Relaxed structures from a DFT study of N on C's site next to interstitial H in C (Fd-3m)

They can include metastable forms and reference structures, such as a clean host or a free molecule. Learned potentials proposed many of the starting structures, and made any amorphous part.

A periodic cell (C255HN), relaxed in DD-r2SCAN (17.3% exact exchange):
257
Lattice="-7.0913 7.0913 7.0913 7.0913 -7.0913 7.0913 7.0913 7.0913 -7.0913" pbc="T T T"
H 7.493 5.721 -4.916
C 5.324 5.31 -3.569
C 3.549 7.087 -3.549
C 2.656 2.657 -2.656
C 9.746 2.666 -2.662
C 4.435 4.432 -2.665
C 7.973 4.461 -2.674
C 2.662 6.203 -2.661
C 6.232 6.202 -2.674
C 4.438 7.974 -2.662
C 2.661 9.748 -2.661
C 3.543 1.771 -1.769
C 7.089 1.778 -1.777
C 10.634 1.776 -1.774
C 1.773 3.541 -1.768
C 5.319 3.548 -1.777
C 8.864 3.559 -1.782
C 3.549 5.318 -1.777
C 7.096 5.324 -1.773
C 1.775 7.088 -1.775
C 5.33 7.093 -1.782
C 3.548 8.862 -1.774
C 2.655 0.883 -0.879
C 6.203 0.89 -0.887
C 9.747 0.89 -0.889
C 0.885 2.653 -0.878
C 4.432 2.66 -0.887
C 7.977 2.667 -0.893
C 2.661 4.432 -0.887
C 6.207 4.435 -0.889
C 0.889 6.203 -0.887
C 4.439 6.205 -0.893
C 2.661 7.975 -0.889
C 2.652 11.523 -0.882
C 3.535 0.001 0.013
C 7.09 0.003 -0.001
C 1.773 1.763 0.013
C 5.32 1.775 -0.001
C 8.864 1.777 -0.004
C 12.411 1.768 0.002
C 0.001 3.542 0.004
C 3.547 3.548 -0.001
C 7.093 3.549 -0.003
C 1.775 5.318 -0.001
C 5.321 5.321 -0.003
C 0.002 7.088 0
C 3.549 7.092 -0.004
C 1.77 8.86 -0.005
C 3.54 10.639 0.002
C 1.748 12.401 0.007
C 0.838 11.465 0.829
C 2.643 -0.89 0.915
C 6.204 -0.884 0.887
C 0.882 0.871 0.915
C 4.435 0.892 0.89
C 7.977 0.889 0.884
C 11.527 0.88 0.887
C -0.885 2.656 0.89
C 2.664 2.663 0.89
C 6.207 2.663 0.885
C 9.753 2.658 0.887
C 0.888 4.432 0.887
C 4.434 4.436 0.885
C 7.979 4.433 0.887
C -0.883 6.202 0.891
C 2.661 6.206 0.884
C 6.204 6.207 0.887
C 0.886 7.975 0.884
C 4.43 7.981 0.887
C 2.652 9.755 0.887
C -0.192 12.219 1.583
C 3.544 -1.767 1.779
C 7.09 -1.771 1.775
C 5.321 0.003 1.774
C 8.864 0 1.771
C 12.416 -0.024 1.765
C 1.825 0.053 1.839
C 0.005 1.772 1.779
C 3.572 1.801 1.778
C 7.093 1.775 1.771
C 10.641 1.768 1.772
C -1.771 3.542 1.776
C 1.775 3.55 1.774
C 8.866 3.544 1.773
C 5.327 3.555 1.772
C 0.001 5.319 1.775
C 3.546 5.322 1.771
C 7.092 5.32 1.773
C -1.774 7.088 1.776
C 1.772 7.092 1.771
C 5.316 7.094 1.773
C -0.006 8.858 1.768
C 3.54 8.869 1.772
C 1.748 10.644 1.765
C -0.946 11.465 2.613
C 6.204 -2.659 2.662
C 2.643 -2.631 2.656
C 4.439 -0.881 2.666
C 7.977 -0.887 2.659
C 11.524 -0.893 2.653
C -0.859 0.871 2.656
C 2.711 0.939 2.67
C 6.208 0.888 2.658
C 9.753 0.884 2.657
C -2.652 2.653 2.66
C 0.891 2.667 2.665
C 4.447 2.676 2.659
C 7.98 2.659 2.657
C -0.887 4.432 2.662
C 2.659 4.437 2.658
C 6.208 4.437 2.657
C -2.661 6.203 2.663
C 0.884 6.206 2.659
C 4.43 6.208 2.657
C 7.975 6.204 2.661
C -0.89 7.975 2.66
C 2.656 7.981 2.657
C 0.879 9.752 2.653
N 1.152 -0.619 2.927
C 3.535 -3.533 3.547
C 7.09 -3.547 3.549
C 5.321 -1.772 3.549
C 8.864 -1.775 3.546
C 7.094 -0.003 3.543
C -1.761 1.763 3.547
C 5.327 1.778 3.544
C 8.866 1.77 3.543
C -3.543 3.541 3.547
C -0.001 3.55 3.549
C 7.093 3.546 3.543
C 3.549 3.555 3.544
C -1.775 5.318 3.549
C 1.768 5.322 3.543
C 5.317 5.322 3.543
C 8.863 5.316 3.547
C -3.55 7.088 3.549
C -0.003 7.092 3.546
C 3.541 7.095 3.543
C 7.088 7.092 3.547
C -1.78 8.86 3.544
C 1.768 8.869 3.542
C -0.01 10.644 3.522
C 1.825 -1.707 3.599
C 3.573 0.016 3.562
C 0.064 0.053 3.599
C 1.787 1.802 3.562
C 6.203 -4.433 4.436
C 4.435 -2.656 4.438
C 7.977 -2.662 4.435
C 6.208 -0.888 4.434
C 4.447 0.894 4.44
C 7.979 0.878 4.424
C -0.884 2.663 4.438
C 2.665 2.675 4.44
C 6.207 2.656 4.425
C -2.662 4.432 4.436
C 0.883 4.437 4.434
C 4.428 4.435 4.425
C 7.977 4.43 4.43
C -4.436 6.203 4.436
C -0.89 6.206 4.435
C 2.65 6.207 4.424
C 6.201 6.205 4.43
C -2.663 7.975 4.436
C 0.883 7.981 4.43
C 4.428 7.981 4.43
C -0.888 9.755 4.426
C 2.711 -0.876 4.485
C 0.896 0.939 4.485
C 7.089 -5.323 5.324
C 5.32 -3.547 5.321
C 3.572 -1.768 5.347
C 7.093 -1.775 5.321
C 1.787 0.016 5.348
C 5.327 -0.002 5.324
C 0.004 1.801 5.347
C 3.549 1.777 5.323
C 7.093 1.758 5.304
C -1.776 3.548 5.321
C 5.312 3.54 5.306
C 8.861 3.54 5.315
C 1.77 3.555 5.324
C -3.552 5.318 5.324
C -0.004 5.322 5.321
C 3.53 5.321 5.304
C 7.085 5.313 5.313
C -5.323 7.087 5.323
C -1.778 7.092 5.323
C 1.768 7.095 5.316
C 5.312 7.09 5.315
C 4.432 -4.433 6.207
C 2.664 -2.656 6.21
C 6.207 -2.661 6.209
C 0.891 -0.881 6.213
C 4.447 -0.887 6.222
C -0.884 0.892 6.21
C 2.665 0.894 6.221
C 6.207 0.879 6.202
C 7.972 2.634 6.18
C -2.662 2.66 6.207
C 0.884 2.676 6.222
C 4.428 2.657 6.203
C -0.89 4.436 6.209
C 2.651 4.435 6.202
C 6.189 4.418 6.181
C -2.667 6.205 6.213
C 0.883 6.208 6.205
C 4.406 6.2 6.18
C 7.97 6.198 6.207
C 6.203 7.971 6.21
C 7.081 3.499 7.045
C 5.27 5.309 7.045
C 3.547 -3.547 7.094
C 1.775 -1.772 7.096
C 5.327 -1.774 7.101
C -0.001 0.003 7.096
C 3.549 -0.002 7.101
C -1.776 1.775 7.094
C 1.77 1.778 7.101
C 5.312 1.76 7.086
C 3.531 3.54 7.086
C -0.003 3.555 7.101
C -1.777 5.321 7.095
C 1.768 5.322 7.092
C 3.54 7.09 7.086
C 7.082 7.068 7.099
C 6.146 6.158 7.92
C 4.434 -2.661 7.982
C 2.659 -0.888 7.983
C 0.883 0.888 7.983
C 4.428 0.879 7.981
C 6.189 2.635 7.964
C -0.89 2.663 7.982
C 2.651 2.656 7.981
C -2.664 4.435 7.981
C 0.883 4.437 7.983
C 4.407 4.418 7.964
C 2.655 6.205 7.976
C 3.546 -1.775 8.868
C 1.768 -0.003 8.868
C -0.004 1.775 8.868
C 3.53 1.758 8.867
C -1.777 3.549 8.867
C 1.768 3.546 8.868
C 5.27 3.499 8.855
C 3.539 5.313 8.859
C 4.406 2.634 9.746
C 2.661 -2.662 9.752
C -0.89 0.889 9.752
C 2.65 0.878 9.753
C -2.667 2.667 9.751
C 0.883 2.659 9.754
C 2.655 4.43 9.751
C -1.778 1.777 10.638
C 1.768 1.77 10.641
C 3.54 3.54 10.636
C 0.883 0.884 11.527

A periodic cell (C255HN, charge +1, net moment 1 μB), relaxed in r2SCAN:
257
Lattice="-7.1195 7.1195 7.1195 7.1195 -7.1195 7.1195 7.1195 7.1195 -7.1195" pbc="T T T"
C 5.341 7.102 -5.342
H 7.582 5.803 -4.876
C 5.341 5.337 -3.577
C 3.561 7.118 -3.561
C 2.667 2.668 -2.667
C 6.228 2.673 -2.673
C 9.787 2.674 -2.672
C 4.452 4.449 -2.673
C 8.006 4.47 -2.676
C 2.671 6.228 -2.671
C 6.25 6.226 -2.676
C 4.453 8.007 -2.672
C 2.672 9.787 -2.671
C 3.559 1.779 -1.778
C 7.119 1.783 -1.783
C 10.678 1.782 -1.78
C 1.78 3.557 -1.777
C 5.341 3.562 -1.783
C 8.902 3.567 -1.784
C 3.562 5.34 -1.783
C 7.124 5.344 -1.776
C 1.782 7.117 -1.782
C 5.346 7.123 -1.784
C 3.561 8.899 -1.78
C 2.667 0.888 -0.886
C 6.229 0.892 -0.891
C 9.787 0.893 -0.892
C 13.348 0.886 -0.887
C 0.889 2.666 -0.884
C 4.45 2.671 -0.89
C 8.008 2.675 -0.894
C 2.672 4.449 -0.891
C 6.231 4.451 -0.89
C 0.892 6.228 -0.89
C 4.455 6.229 -0.894
C 2.672 8.008 -0.892
C 2.666 11.568 -0.887
C 3.555 0.003 0.007
C 7.119 0.002 -0.001
C 1.783 1.776 0.007
C 5.342 1.782 -0.001
C 8.9 1.783 -0.002
C 12.46 1.777 0.002
C 0.002 3.558 0.003
C 3.562 3.562 -0.001
C 7.121 3.562 -0.001
C 1.782 5.34 -0.001
C 5.341 5.342 -0.001
C 0.002 7.116 0
C 3.562 7.121 -0.002
C 1.778 8.895 -0.004
C 3.556 10.681 0.002
C 1.762 12.456 0.003
C -0.003 14.222 0.003
C 0.86 11.522 0.843
C 2.663 -0.893 0.911
C 6.23 -0.888 0.89
C 0.886 0.884 0.911
C 4.454 0.894 0.893
C 8.009 0.892 0.888
C 11.571 0.886 0.889
C -0.889 2.669 0.892
C 2.674 2.674 0.893
C 6.232 2.672 0.889
C 9.791 2.669 0.89
C 8.011 4.45 0.891
C 0.891 4.451 0.89
C 4.452 4.452 0.889
C -0.887 6.227 0.893
C 2.671 6.23 0.888
C 6.229 6.231 0.891
C 0.89 8.006 0.888
C 4.448 8.012 0.89
C 2.666 9.792 0.889
C -0.219 12.241 1.562
C 3.563 -1.775 1.785
C 7.119 -1.779 1.781
C 5.344 0.003 1.78
C 8.899 0 1.779
C 1.839 0.059 1.816
C 0.004 1.784 1.785
C 3.58 1.801 1.783
C 7.122 1.781 1.778
C 10.682 1.776 1.78
C -1.778 3.558 1.782
C 1.782 3.565 1.78
C 5.346 3.566 1.779
C 8.901 3.559 1.78
C 0.001 5.34 1.781
C 3.561 5.342 1.778
C 7.12 5.341 1.78
C -1.781 7.116 1.782
C 1.78 7.12 1.779
C 5.338 7.122 1.78
C -0.005 8.892 1.776
C 3.556 8.903 1.78
C 1.762 10.682 1.777
C -0.938 11.522 2.641
C 6.23 -2.67 2.672
C 2.663 -2.649 2.667
C 4.458 -0.885 2.675
C 8.01 -0.891 2.669
C 11.567 -0.894 2.666
C -0.87 0.884 2.667
C 2.712 0.933 2.685
C 6.233 0.891 2.668
C 9.791 0.888 2.668
C -2.665 2.666 2.67
C 0.894 2.679 2.675
C 4.461 2.682 2.67
C 8.012 2.669 2.668
C -0.89 4.451 2.672
C 2.67 4.454 2.668
C 6.232 4.453 2.668
C -2.671 6.228 2.673
C 0.888 6.23 2.669
C 4.449 6.232 2.668
C 8.008 6.229 2.671
C -0.893 8.006 2.67
C 2.668 8.012 2.668
C 0.885 9.788 2.666
N 1.086 -0.693 2.867
C -0.003 10.682 3.543
C 3.555 -3.553 3.563
C 7.119 -3.561 3.562
C 5.344 -1.78 3.563
C 8.899 -1.781 3.56
C 1.838 -1.744 3.619
C 3.585 0.013 3.573
C 7.122 -0.003 3.557
C 0.035 0.059 3.619
C -1.773 1.776 3.563
C 1.792 1.805 3.573
C 5.347 1.783 3.558
C 8.901 1.778 3.558
C -3.557 3.557 3.561
C 0 3.565 3.563
C 3.562 3.568 3.558
C 7.121 3.559 3.556
C -1.782 5.34 3.562
C 1.777 5.343 3.557
C 5.339 5.342 3.556
C 8.899 5.338 3.56
C -3.562 7.117 3.562
C -0.002 7.12 3.56
C 3.557 7.122 3.558
C 7.117 7.12 3.56
C -1.784 8.895 3.559
C 1.777 8.901 3.558
C 8.011 0.884 4.444
C 6.232 2.667 4.443
C 8.009 4.448 4.447
C 4.446 4.452 4.443
C 2.663 6.232 4.444
C 6.227 6.23 4.447
C 0.888 8.012 4.448
C 4.447 8.012 4.448
C 6.229 -4.451 4.452
C 4.454 -2.667 4.454
C 8.01 -2.672 4.452
C 2.712 -0.875 4.493
C 6.233 -0.892 4.451
C 0.904 0.933 4.493
C 4.463 0.897 4.457
C -0.888 2.674 4.454
C 2.676 2.684 4.457
C -2.671 4.449 4.452
C 0.888 4.454 4.451
C -4.452 6.228 4.452
C -0.893 6.23 4.452
C -2.672 8.008 4.453
C 7.119 -5.343 5.343
C 5.342 -3.561 5.342
C 7.122 -1.782 5.341
C 5.347 -0.002 5.343
C 3.563 1.783 5.343
C 7.12 1.768 5.328
C -1.782 3.562 5.342
C 1.777 3.568 5.343
C 5.333 3.554 5.326
C 8.898 3.556 5.336
C -3.564 5.34 5.343
C -0.003 5.342 5.341
C 3.547 5.341 5.328
C 7.115 5.335 5.333
C -5.342 7.118 5.341
C -1.783 7.121 5.343
C 1.777 7.122 5.338
C 5.335 7.118 5.336
C 3.58 -1.777 5.361
C 1.792 0.013 5.365
C 0.002 1.801 5.361
C 4.45 -4.45 6.231
C 2.674 -2.667 6.234
C 6.232 -2.671 6.232
C 0.894 -0.885 6.239
C 4.461 -0.89 6.242
C -0.888 0.895 6.234
C 2.676 0.897 6.244
C 6.232 0.883 6.227
C 8.007 2.649 6.209
C -2.671 2.671 6.231
C 0.889 2.682 6.242
C 4.447 2.667 6.227
C 6.216 4.437 6.206
C -0.892 4.453 6.232
C 2.662 4.452 6.227
C -2.674 6.229 6.235
C 0.887 6.232 6.229
C 4.428 6.228 6.209
C 8.005 6.225 6.228
C 3.562 -3.561 7.122
C 1.782 -1.78 7.125
C 5.346 -1.781 7.126
C 0 0.003 7.125
C 3.562 -0.002 7.128
C -1.782 1.782 7.122
C 1.777 1.783 7.128
C 5.333 1.766 7.114
C 7.104 3.516 7.076
C -0.002 3.566 7.126
C 3.545 3.554 7.114
C -1.782 5.342 7.122
C 1.776 5.342 7.119
C 5.295 5.325 7.076
C 3.555 7.118 7.116
C 4.452 -2.671 8.012
C 2.67 -0.892 8.014
C 0.888 0.891 8.014
C 4.446 0.883 8.012
C 6.216 2.646 7.996
C -0.892 2.672 8.012
C 2.662 2.667 8.012
C 4.425 4.437 7.996
C -2.671 4.451 8.011
C 0.887 4.453 8.013
C 2.666 6.23 8.008
C 6.182 6.2 7.962
C 3.561 -1.782 8.902
C 1.777 -0.003 8.903
C -0.003 1.781 8.902
C 3.547 1.768 8.901
C 5.295 3.516 8.885
C -1.782 3.562 8.902
C 1.776 3.559 8.902
C 3.552 5.335 8.895
C 2.671 -2.672 9.79
C -0.893 0.892 9.79
C 2.663 0.884 9.792
C 4.428 2.649 9.788
C -2.674 2.675 9.789
C 0.887 2.669 9.792
C 2.666 4.448 9.79
C -1.783 1.783 10.681
C 1.777 1.778 10.682
C 3.555 3.556 10.678
C 0.888 0.888 11.571

A periodic cell (C255HN), relaxed in r2SCAN:
257
Lattice="-7.1195 7.1195 7.1195 7.1195 -7.1195 7.1195 7.1195 7.1195 -7.1195" pbc="T T T"
H 7.524 5.745 -4.934
C 5.346 5.331 -3.583
C 3.563 7.116 -3.563
C 2.666 2.667 -2.666
C 9.785 2.677 -2.673
C 4.453 4.449 -2.676
C 8.005 4.478 -2.685
C 2.672 6.227 -2.672
C 6.257 6.226 -2.685
C 4.456 8.006 -2.673
C 2.672 9.787 -2.672
C 3.557 1.778 -1.776
C 7.117 1.785 -1.784
C 10.676 1.783 -1.781
C 1.78 3.555 -1.775
C 5.341 3.562 -1.784
C 8.9 3.573 -1.789
C 3.563 5.339 -1.784
C 7.124 5.345 -1.78
C 1.782 7.116 -1.783
C 5.351 7.121 -1.789
C 3.562 8.898 -1.781
C 2.665 0.886 -0.882
C 6.228 0.893 -0.891
C 9.786 0.893 -0.892
C 0.889 2.663 -0.881
C 4.45 2.671 -0.891
C 8.008 2.678 -0.896
C 2.672 4.449 -0.891
C 6.231 4.453 -0.893
C 0.892 6.227 -0.89
C 4.457 6.23 -0.896
C 2.672 8.007 -0.892
C 2.662 11.569 -0.885
C 3.549 0.002 0.013
C 7.118 0.003 -0.001
C 1.78 1.77 0.013
C 5.341 1.782 -0.001
C 8.899 1.784 -0.004
C 12.46 1.775 0.002
C 0.001 3.557 0.004
C 3.561 3.562 -0.001
C 7.121 3.563 -0.003
C 1.782 5.339 -0.001
C 5.342 5.342 -0.003
C 0.002 7.116 0
C 3.563 7.12 -0.004
C 1.777 8.895 -0.005
C 3.554 10.681 0.002
C 1.755 12.451 0.007
C 0.841 11.511 0.832
C 2.653 -0.893 0.919
C 6.229 -0.887 0.891
C 0.885 0.875 0.919
C 4.453 0.896 0.894
C 8.009 0.893 0.887
C 11.572 0.883 0.89
C -0.888 2.666 0.893
C 2.675 2.674 0.894
C 6.232 2.673 0.888
C 9.792 2.668 0.89
C 0.891 4.45 0.891
C 4.452 4.453 0.888
C 8.011 4.45 0.89
C -0.887 6.227 0.895
C 2.671 6.231 0.887
C 6.229 6.232 0.89
C 0.889 8.006 0.888
C 4.447 8.013 0.89
C 2.662 9.794 0.89
C -0.193 12.267 1.588
C 3.558 -1.774 1.786
C 7.118 -1.778 1.782
C 5.343 0.003 1.781
C 8.899 0 1.778
C 12.465 -0.024 1.772
C 1.833 0.054 1.846
C 0.005 1.779 1.786
C 3.586 1.808 1.785
C 7.122 1.782 1.778
C 10.683 1.775 1.779
C -1.778 3.557 1.783
C 1.782 3.564 1.781
C 5.348 3.569 1.779
C 8.901 3.558 1.78
C 0.001 5.34 1.782
C 3.56 5.343 1.778
C 7.12 5.342 1.78
C -1.781 7.116 1.783
C 1.779 7.12 1.778
C 5.337 7.123 1.78
C -0.007 8.893 1.775
C 3.554 8.904 1.779
C 1.755 10.686 1.772
C -0.949 11.511 2.622
C 6.229 -2.669 2.673
C 2.653 -2.641 2.667
C 4.457 -0.884 2.676
C 8.009 -0.891 2.669
C 11.57 -0.896 2.664
C -0.863 0.875 2.667
C 2.722 0.943 2.681
C 6.233 0.891 2.668
C 9.792 0.888 2.668
C -2.663 2.663 2.67
C 0.895 2.678 2.676
C 4.465 2.686 2.669
C 8.012 2.669 2.668
C -0.89 4.45 2.673
C 2.67 4.454 2.668
C 6.233 4.454 2.668
C -2.672 6.227 2.674
C 0.888 6.23 2.669
C 4.448 6.233 2.668
C 8.007 6.228 2.671
C -0.894 8.006 2.67
C 2.666 8.013 2.668
C 0.882 9.791 2.664
N 1.155 -0.623 2.937
C -0.009 10.686 3.536
C 7.118 -3.561 3.563
C 3.549 -3.547 3.562
C 5.343 -1.779 3.563
C 8.899 -1.782 3.56
C 1.833 -1.714 3.614
C 3.588 0.016 3.576
C 7.122 -0.004 3.557
C 0.064 0.054 3.614
C -1.768 1.77 3.562
C 1.795 1.809 3.576
C 5.348 1.785 3.558
C 8.902 1.777 3.557
C -3.557 3.555 3.561
C -0.001 3.564 3.563
C 3.564 3.57 3.558
C 7.121 3.56 3.557
C -1.782 5.339 3.563
C 1.775 5.344 3.557
C 5.338 5.343 3.557
C 8.899 5.337 3.561
C -3.564 7.116 3.563
C -0.003 7.12 3.56
C 3.555 7.123 3.557
C 7.116 7.12 3.561
C -1.787 8.895 3.559
C 1.775 8.904 3.556
C 8.011 0.882 4.442
C 6.232 2.667 4.442
C 8.009 4.447 4.447
C 4.445 4.453 4.442
C 2.661 6.232 4.442
C 6.226 6.23 4.447
C 0.887 8.013 4.448
C 4.446 8.013 4.448
C -0.891 9.794 4.443
C 6.228 -4.451 4.453
C 4.453 -2.666 4.456
C 8.009 -2.673 4.453
C 2.722 -0.879 4.503
C 6.233 -0.892 4.451
C 0.9 0.943 4.503
C 4.465 0.897 4.457
C -0.888 2.674 4.456
C 2.676 2.686 4.457
C -2.672 4.449 4.453
C 0.887 4.454 4.451
C -4.453 6.227 4.454
C -0.894 6.231 4.453
C -2.674 8.007 4.453
C 7.117 -5.345 5.345
C 5.341 -3.561 5.342
C 7.122 -1.783 5.342
C 5.348 -0.002 5.345
C 3.563 1.784 5.344
C 7.121 1.765 5.326
C -1.783 3.562 5.342
C 1.777 3.57 5.345
C 5.333 3.554 5.327
C 8.897 3.554 5.336
C -3.566 5.339 5.345
C -0.004 5.343 5.342
C 3.544 5.343 5.326
C 7.113 5.334 5.334
C -5.345 7.116 5.345
C -1.785 7.12 5.344
C 1.775 7.123 5.337
C 5.333 7.118 5.336
C 3.586 -1.775 5.368
C 1.795 0.016 5.369
C 0.004 1.808 5.368
C 4.45 -4.451 6.231
C 2.675 -2.666 6.234
C 6.232 -2.672 6.233
C 0.895 -0.884 6.238
C 4.465 -0.891 6.246
C -0.888 0.896 6.234
C 2.676 0.897 6.246
C 6.232 0.882 6.227
C 8.003 2.645 6.205
C -2.672 2.671 6.231
C 0.888 2.686 6.246
C 4.446 2.667 6.227
C 6.214 4.435 6.206
C -0.893 4.453 6.233
C 2.661 4.453 6.227
C -2.678 6.23 6.238
C 0.886 6.233 6.229
C 4.423 6.224 6.205
C 8.002 6.223 6.232
C 6.228 8.003 6.234
C 3.561 -3.561 7.122
C 1.782 -1.779 7.124
C 5.348 -1.781 7.129
C -0.001 0.003 7.124
C 3.564 -0.002 7.13
C -1.783 1.782 7.122
C 1.777 1.785 7.13
C 5.333 1.767 7.115
C 7.109 3.513 7.073
C -0.003 3.569 7.129
C 3.545 3.554 7.115
C -1.784 5.342 7.123
C 1.775 5.343 7.12
C 5.291 5.331 7.073
C 3.554 7.118 7.114
C 7.11 7.096 7.127
C 4.452 -2.672 8.014
C 2.67 -0.892 8.015
C 0.887 0.891 8.015
C 4.445 0.882 8.013
C 6.214 2.645 7.995
C -0.893 2.673 8.014
C 2.661 2.667 8.013
C 4.424 4.435 7.995
C -2.674 4.453 8.013
C 0.886 4.454 8.014
C 2.666 6.23 8.007
C 6.17 6.182 7.952
C 3.56 -1.783 8.903
C 1.775 -0.004 8.904
C -0.004 1.782 8.903
C 3.544 1.765 8.903
C 5.291 3.513 8.891
C -1.784 3.563 8.902
C 1.775 3.56 8.903
C 3.553 5.334 8.894
C 2.671 -2.673 9.791
C -0.894 0.893 9.791
C 2.661 0.882 9.792
C 4.423 2.645 9.785
C -2.678 2.678 9.79
C 0.886 2.669 9.793
C 2.666 4.447 9.79
C -1.785 1.784 10.681
C 1.775 1.777 10.683
C 3.554 3.554 10.678
C 0.887 0.888 11.573
